Relaxed crystal structures

K2MgSnTe4 (I-42m), relaxed in HSE06:
{"group": "I-42m", "cell": {"a": 8.75, "c": 7.321}, "sites": [["K", "4c", 0, 0.5, 0], ["Mg", "2a", 0, 0, 0], ["Sn", "2b", 0, 0, 0.5], ["Te", "8i", 0.1717, 0.1717, 0.2587]]}

CsTbMgTe3 (Cmcm), relaxed in HSE06:
{"group": "Cmcm", "cell": {"a": 4.537, "b": 17.2, "c": 11.897}, "sites": [["Cs", "4c", 0, 0.2536, 0.25], ["Tb", "4a", 0, 0, 0], ["Mg", "4c", 0, 0.5354, 0.25], ["Te", "4c", 0, 0.9387, 0.25], ["Te", "8f", 0, 0.3812, 0.5528]]}

MgZnTe2 (P-4m2), relaxed in HSE06:
{"group": "P-4m2", "cell": {"a": 4.449, "c": 6.336}, "sites": [["Mg", "1a", 0, 0, 0], ["Zn", "1c", 0.5, 0.5, 0.5], ["Te", "2g", 0, 0.5, 0.2635]]}

MgHg4Te5 (I-4m2), relaxed in HSE06:
{"group": "I-4m2", "cell": {"a": 4.632, "c": 32.623}, "sites": [["Mg", "2a", 0, 0, 0], ["Hg", "4e", 0, 0, 0.1996], ["Hg", "4e", 0, 0, 0.4011], ["Te", "2c", 0, 0.5, 0.25], ["Te", "4f", 0, 0.5, 0.0482], ["Te", "4f", 0, 0.5, 0.6492]]}

MgCdTe2 (P-4m2), relaxed in HSE06:
{"group": "P-4m2", "cell": {"a": 4.617, "c": 6.499}, "sites": [["Mg", "1a", 0, 0, 0], ["Cd", "1c", 0.5, 0.5, 0.5], ["Te", "2g", 0, 0.5, 0.2442]]}

MgTe (P63mc), relaxed in HSE06:
{"group": "P6_3mc", "cell": {"a": 4.584, "c": 7.436}, "sites": [["Mg", "2b", "1/3", "2/3", 0], ["Te", "2b", "1/3", "2/3", 0.3768]]}

MgTe (F-43m), relaxed in HSE06:
{"group": "F-43m", "cell": {"a": 6.465}, "sites": [["Mg", "4a", 0, 0, 0], ["Te", "4c", 0.25, 0.25, 0.25]]}

LiMg2InTe4 (I-42m), relaxed in HSE06:
{"group": "I-42m", "cell": {"a": 6.492, "c": 12.784}, "sites": [["Li", "2a", 0, 0, 0], ["Mg", "4d", 0, 0.5, 0.25], ["In", "2b", 0, 0, 0.5], ["Te", "8i", 0.2488, 0.2488, 0.1245]]}
